Relaxed structures: Pbcm PbO(100) on I-42d AgInSe2(101)

3 cells of PbO(100) on 2 of AgInSe2(101), with [011] along [11-1]; the film is strained by +3.7% and +0.6% in the plane and −0.7% along its normal. The learned potential PET-MAD placed the film on the substrate, for up to three pairs of terminations. DFT then relaxed up to 6 Å on each side of the interface, with the rest of the substrate held and the rest of the film rigid, and the same atoms of each slab alone.

The interface (20 Ag, 20 In, 48 O, 48 Pb and 40 Se atoms), relaxed in r2SCAN+rVV10:
176
Lattice="-3.0641 6.639 0 -9.1924 -6.639 0 0 0 64" pbc="T T F"
Se -10.577 -1.464 7.451
Se -4.449 -1.464 7.451
Se -7.699 -3.959 8.362
Se -4.635 2.68 8.362
In -9.591 0.447 8.739
In -3.463 0.447 8.739
In -6.147 -2.094 9.262
In -3.083 4.545 9.262
Se -7.48 0.036 10.112
Se -1.351 0.036 10.112
Ag -8.964 -4.461 10.595
Ag -5.9 2.178 10.595
Se -10.789 -2.676 11.346
Se -4.661 -2.676 11.346
Ag -9.208 -0.668 11.989
Ag -3.079 -0.668 11.989
Se -7.66 -5.259 12.747
Se -4.596 1.38 12.747
In -6.128 -3.261 13.397
In -3.064 3.378 13.397
Se -7.628 -1.247 14.077
Se -4.564 5.392 14.077
In -9.192 -5.873 14.757
In -6.128 0.766 14.757
Se -7.66 2.764 15.407
Se -1.532 2.764 15.407
Ag -9.192 -1.846 16.116
Ag -3.064 -1.846 16.116
Se -10.757 0.167 16.795
Se -4.629 0.167 16.795
Ag -9.192 2.18 17.475
Ag -3.064 2.18 17.475
Se -7.66 -2.43 18.183
Se -4.596 4.209 18.183
In -6.128 -0.432 18.834
In -3.064 6.207 18.834
Se -7.628 1.581 19.513
Se -1.5 1.581 19.513
In -9.192 -3.045 20.193
In -6.128 3.594 20.193
Se -10.725 -1.046 20.844
Se -4.596 -1.046 20.844
Ag -9.192 0.982 21.552
Ag -3.064 0.982 21.552
Se -7.693 -3.644 22.232
Se -4.629 2.995 22.232
Ag -6.128 -1.63 22.911
Ag -3.064 5.009 22.911
Se -7.66 0.398 23.62
Se -1.532 0.398 23.62
In -9.192 -4.243 24.27
In -6.128 2.396 24.27
Se -10.692 -2.229 24.95
Se -4.564 -2.229 24.95
In -9.192 -0.216 25.63
In -3.064 -0.216 25.63
Se -7.66 -4.857 26.28
Se -4.596 1.782 26.28
Ag -6.128 -2.828 26.989
Ag -3.064 3.811 26.989
Se -7.693 -0.815 27.668
Se -1.565 -0.815 27.668
Ag -9.192 -5.441 28.348
Ag -6.128 1.198 28.348
Se -7.626 3.255 29.033
Se -1.532 3.221 29.052
In -9.167 -1.463 29.713
In -3.006 -1.433 29.749
Se -10.605 0.63 30.286
Se -4.518 0.608 30.35
In -6.082 -3.971 31.061
In -2.97 2.583 31.136
Se -7.589 -1.919 31.726
Se -4.424 4.709 31.725
Ag -9.345 -6.076 32.045
Ag -6.444 0.546 32.033
Ag -6.2 3.38 32.863
Ag -9.18 -3.293 33.144
Se -1.95 1.771 33.318
Se -8.171 1.943 33.298
Pb -5.434 -2.029 36.146
Pb -2.066 -0.794 36.146
Pb -10.519 0.284 36.117
Pb -9.231 -2.998 36.15
Pb -3.482 2.493 36.211
Pb -7.056 1.341 36.277
O -5.92 -4.195 36.749
O -11.082 -1.906 36.695
O -8.482 -0.447 36.736
O -1.359 1.845 36.717
O -6.418 3.991 36.749
O -3.935 0.291 36.756
O -8.533 -3.064 38.237
O -11.036 0.705 38.23
O -5.94 -1.534 38.263
O -1.363 -0.809 38.256
O -6.472 1.378 38.43
O -3.867 2.917 38.367
Pb -6.64 -4.146 38.846
Pb -0.859 1.376 38.828
Pb -2.536 4.771 38.837
Pb -8.013 -0.897 38.862
Pb -4.583 0.25 38.89
Pb -5.941 3.586 38.9
Pb -9.187 -3.041 42.039
Pb -5.429 -1.975 42.033
Pb -2.037 -0.828 42.039
Pb -10.536 0.238 42.033
Pb -7.144 1.385 42.039
Pb -3.386 2.451 42.033
O -6.01 -4.248 42.594
O -11.117 -2.035 42.594
O -8.492 -0.534 42.578
O -3.968 0.178 42.594
O -1.343 1.679 42.578
O -6.449 3.892 42.578
O -8.577 -3.134 44.184
O -5.958 -1.643 44.169
O -1.427 -0.921 44.184
O -11.065 0.57 44.169
O -6.534 1.292 44.184
O -3.916 2.783 44.169
Pb -6.642 -4.14 44.73
Pb -7.998 -0.876 44.724
Pb -4.599 0.286 44.73
Pb -0.849 1.337 44.724
Pb -5.955 3.55 44.724
Pb -2.556 4.712 44.73
Pb -9.187 -3.041 47.913
Pb -5.429 -1.975 47.907
Pb -2.037 -0.828 47.913
Pb -10.536 0.238 47.907
Pb -7.144 1.385 47.913
Pb -3.386 2.451 47.907
O -6.01 -4.248 48.467
O -11.117 -2.035 48.467
O -8.492 -0.534 48.452
O -3.968 0.178 48.467
O -1.343 1.679 48.452
O -6.449 3.892 48.452
O -5.958 -1.643 50.043
O -11.065 0.57 50.043
O -3.916 2.783 50.043
O -8.577 -3.134 50.057
O -1.427 -0.921 50.057
O -6.534 1.292 50.057
Pb -6.642 -4.14 50.604
Pb -7.998 -0.876 50.597
Pb -4.599 0.286 50.604
Pb -0.849 1.337 50.597
Pb -5.955 3.55 50.597
Pb -2.556 4.712 50.604
Pb -9.237 -3.074 53.819
Pb -5.493 -2.016 53.818
Pb -2.088 -0.861 53.819
Pb -10.6 0.197 53.818
Pb -7.194 1.352 53.819
Pb -3.45 2.41 53.818
O -6.02 -4.201 54.384
O -11.127 -1.988 54.384
O -8.523 -0.472 54.384
O -3.977 0.225 54.384
O -1.373 1.741 54.384
O -6.48 3.954 54.384
O -8.572 -3.085 55.945
O -5.965 -1.569 55.941
O -1.422 -0.872 55.945
O -11.072 0.644 55.941
O -6.529 1.341 55.945
O -3.922 2.857 55.941
Pb -6.684 -4.176 56.506
Pb -8.05 -0.909 56.508
Pb -4.642 0.25 56.506
Pb -0.901 1.304 56.508
Pb -6.008 3.517 56.508
Pb -2.599 4.676 56.506

The strained slab of Pbcm PbO(100) alone (48 O and 48 Pb atoms), relaxed in r2SCAN+rVV10:
96
Lattice="-3.0641 6.639 0 -9.1924 -6.639 0 0 0 33.6" pbc="T T F"
Pb -9.128 -3.154 6.612
Pb -5.39 -2.099 6.608
Pb -1.979 -0.94 6.612
Pb -10.495 0.114 6.61
Pb -7.085 1.273 6.612
Pb -3.346 2.326 6.609
O -11.014 -2.06 7.176
O -8.413 -0.546 7.174
O -3.865 0.152 7.176
O -1.262 1.666 7.173
O -8.972 2.366 7.175
O -6.369 3.881 7.172
O -8.463 -3.173 8.734
O -5.862 -1.657 8.732
O -10.969 0.555 8.733
O -6.42 1.253 8.734
O -3.819 2.77 8.733
O -4.377 5.678 8.733
Pb -6.576 -4.259 9.299
Pb -7.941 -0.989 9.301
Pb -4.535 0.168 9.299
Pb -0.792 1.224 9.301
Pb -5.899 3.436 9.301
Pb -2.49 4.593 9.298
Pb -9.199 -3.081 12.522
Pb -5.441 -2.015 12.517
Pb -2.049 -0.868 12.522
Pb -10.548 0.198 12.517
Pb -7.156 1.345 12.522
Pb -3.398 2.411 12.517
O -6.022 -4.288 13.077
O -11.129 -2.075 13.077
O -8.504 -0.574 13.062
O -3.979 0.138 13.077
O -1.354 1.639 13.062
O -6.461 3.852 13.062
O -8.589 -3.174 14.667
O -5.97 -1.683 14.653
O -1.439 -0.961 14.667
O -11.077 0.53 14.653
O -6.546 1.252 14.667
O -3.928 2.743 14.653
Pb -6.654 -4.18 15.214
Pb -8.01 -0.916 15.207
Pb -4.611 0.246 15.214
Pb -0.86 1.297 15.207
Pb -5.967 3.51 15.207
Pb -2.568 4.672 15.214
Pb -9.199 -3.081 18.396
Pb -5.441 -2.015 18.391
Pb -2.049 -0.868 18.396
Pb -10.548 0.198 18.391
Pb -7.156 1.345 18.396
Pb -3.398 2.411 18.391
O -8.504 -0.574 18.936
O -1.354 1.639 18.936
O -6.461 3.852 18.936
O -6.022 -4.288 18.951
O -11.129 -2.075 18.951
O -3.979 0.138 18.951
O -8.589 -3.174 20.541
O -5.97 -1.683 20.526
O -1.439 -0.961 20.541
O -11.077 0.53 20.526
O -6.546 1.252 20.541
O -3.928 2.743 20.526
Pb -6.654 -4.18 21.088
Pb -8.01 -0.916 21.081
Pb -4.611 0.246 21.088
Pb -0.86 1.297 21.081
Pb -5.967 3.51 21.081
Pb -2.568 4.672 21.088
Pb -9.249 -3.114 24.303
Pb -5.505 -2.056 24.302
Pb -2.099 -0.901 24.303
Pb -10.612 0.157 24.302
Pb -7.206 1.312 24.303
Pb -3.462 2.37 24.302
O -6.032 -4.241 24.867
O -11.138 -2.028 24.867
O -8.535 -0.512 24.868
O -3.989 0.185 24.867
O -1.385 1.701 24.868
O -6.492 3.914 24.868
O -8.583 -3.125 26.428
O -5.977 -1.609 26.425
O -1.434 -0.912 26.428
O -11.084 0.604 26.425
O -6.541 1.301 26.428
O -3.934 2.817 26.425
Pb -6.696 -4.216 26.989
Pb -8.062 -0.949 26.992
Pb -4.654 0.21 26.989
Pb -0.913 1.264 26.992
Pb -6.019 3.477 26.992
Pb -2.611 4.636 26.989

The interface (20 Ag, 20 In, 48 O, 48 Pb and 40 Se atoms), relaxed in r2SCAN+rVV10:
176
Lattice="-3.0641 6.639 0 -9.1924 -6.639 0 0 0 64" pbc="T T F"
Se -8.095 1.218 7.339
Se -1.967 1.218 7.339
Ag -6.25 -0.261 8.044
Ag -3.186 6.378 8.044
Ag -9.507 -4.095 8.766
Ag -6.442 2.544 8.766
Se -10.563 -1.578 9.11
Se -4.435 -1.578 9.11
In -9.094 0.571 9.608
In -2.965 0.571 9.608
Se -7.559 -4.095 10.434
Se -4.495 2.544 10.434
In -6.108 -2.016 11.071
In -3.044 4.623 11.071
Se -7.665 -0.053 11.713
Se -1.537 -0.053 11.713
Ag -9.192 -4.675 12.424
Ag -6.128 1.964 12.424
Se -10.757 -2.661 13.104
Se -4.629 -2.661 13.104
Ag -9.192 -0.648 13.783
Ag -3.064 -0.648 13.783
Se -7.66 -5.259 14.491
Se -4.596 1.38 14.491
In -6.128 -3.261 15.142
In -3.064 3.378 15.142
Se -7.628 -1.247 15.822
Se -4.564 5.392 15.822
In -9.192 -5.873 16.501
In -6.128 0.766 16.501
Se -7.66 2.764 17.152
Se -1.532 2.764 17.152
Ag -9.192 -1.846 17.86
Ag -3.064 -1.846 17.86
Se -10.757 0.167 18.54
Se -4.629 0.167 18.54
Ag -9.192 2.18 19.22
Ag -3.064 2.18 19.22
Se -7.66 -2.43 19.928
Se -4.596 4.209 19.928
In -6.128 -0.432 20.579
In -3.064 6.207 20.579
Se -7.628 1.581 21.258
Se -1.5 1.581 21.258
In -9.192 -3.045 21.938
In -6.128 3.594 21.938
Se -10.725 -1.046 22.588
Se -4.596 -1.046 22.588
Ag -9.192 0.982 23.297
Ag -3.064 0.982 23.297
Se -7.693 -3.644 23.977
Se -4.629 2.995 23.977
Ag -6.128 -1.63 24.656
Ag -3.064 5.009 24.656
Se -7.66 0.398 25.364
Se -1.532 0.398 25.364
In -9.192 -4.243 26.015
In -6.128 2.396 26.015
Se -10.692 -2.229 26.695
Se -4.564 -2.229 26.695
In -9.192 -0.216 27.374
In -3.064 -0.216 27.374
Se -7.66 -4.857 28.025
Se -4.596 1.782 28.025
Ag -6.097 -2.816 28.806
Ag -3.059 3.836 28.772
Se -7.743 -0.836 29.416
Se -1.602 -0.827 29.42
Ag -8.942 -5.712 30.174
Ag -5.863 0.884 30.175
Se -10.54 -3.568 30.634
Se -7.49 3.018 30.694
In -3.065 -1.499 31.485
In -9.278 -1.401 31.468
In -6.522 -3.963 32.11
In -3.368 2.569 32.102
Se -4.611 0.367 32.401
Se -10.805 0.46 32.434
Se -7.559 -1.989 33.267
Se -4.395 4.531 33.274
Pb -10.028 -4.127 36.211
Pb -11.781 -0.779 36.241
Pb -7.994 0.268 36.246
Pb -6.591 -3.004 36.331
Pb -2.98 -1.876 36.304
Pb -4.625 1.506 36.263
O -7.979 -4.797 36.822
O -8.495 -1.902 36.831
O -5.92 -0.356 36.846
O -1.389 0.345 36.802
O -6.522 2.56 36.846
O -3.945 4.08 36.839
O -10.54 -3.671 38.315
O -11.095 -0.797 38.366
O -8.509 0.741 38.357
O -3.938 1.451 38.378
O -5.984 -2.975 38.469
O -3.38 -1.457 38.457
Pb -7.524 -5.269 38.948
Pb -9.203 -1.881 38.935
Pb -2.043 0.384 38.937
Pb -3.42 3.638 38.944
Pb -5.457 -0.773 38.985
Pb -7.171 2.547 38.976
Pb -10.09 -4.123 42.124
Pb -6.698 -2.976 42.129
Pb -2.94 -1.91 42.124
Pb -11.805 -0.763 42.129
Pb -8.047 0.303 42.124
Pb -4.655 1.45 42.129
O -8.046 -4.894 42.668
O -8.628 -1.969 42.684
O -6.003 -0.468 42.668
O -1.479 0.244 42.684
O -6.585 2.457 42.684
O -3.961 3.958 42.668
O -6.088 -3.069 44.274
O -3.47 -1.578 44.259
O -11.195 -0.856 44.274
O -8.576 0.635 44.259
O -4.045 1.357 44.274
O -1.427 2.848 44.259
Pb -7.552 -5.236 44.814
Pb -9.26 -1.862 44.821
Pb -5.509 -0.81 44.814
Pb -2.11 0.351 44.821
Pb -7.217 2.564 44.821
Pb -3.467 3.616 44.814
Pb -10.09 -4.123 47.998
Pb -6.698 -2.976 48.003
Pb -2.94 -1.91 47.998
Pb -11.805 -0.763 48.003
Pb -8.047 0.303 47.998
Pb -4.655 1.45 48.003
O -8.046 -4.894 48.542
O -6.003 -0.468 48.542
O -3.961 3.958 48.542
O -8.628 -1.969 48.558
O -1.479 0.244 48.558
O -6.585 2.457 48.558
O -6.088 -3.069 50.148
O -3.47 -1.578 50.133
O -11.195 -0.856 50.148
O -8.576 0.635 50.133
O -4.045 1.357 50.148
O -1.427 2.848 50.133
Pb -7.552 -5.236 50.688
Pb -9.26 -1.862 50.694
Pb -5.509 -0.81 50.688
Pb -2.11 0.351 50.694
Pb -7.217 2.564 50.694
Pb -3.467 3.616 50.688
Pb -10.154 -4.164 53.908
Pb -6.748 -3.008 53.909
Pb -3.004 -1.951 53.908
Pb -11.855 -0.795 53.909
Pb -8.111 0.262 53.908
Pb -4.706 1.418 53.909
O -8.077 -4.833 54.474
O -8.638 -1.922 54.474
O -6.034 -0.407 54.474
O -1.488 0.291 54.474
O -6.595 2.504 54.474
O -3.991 4.019 54.474
O -6.083 -3.019 56.035
O -3.476 -1.503 56.032
O -11.19 -0.806 56.035
O -8.583 0.71 56.032
O -4.04 1.407 56.035
O -1.433 2.923 56.032
Pb -7.604 -5.269 56.598
Pb -9.303 -1.897 56.596
Pb -5.561 -0.843 56.598
Pb -2.153 0.316 56.596
Pb -7.26 2.529 56.596
Pb -3.519 3.583 56.598
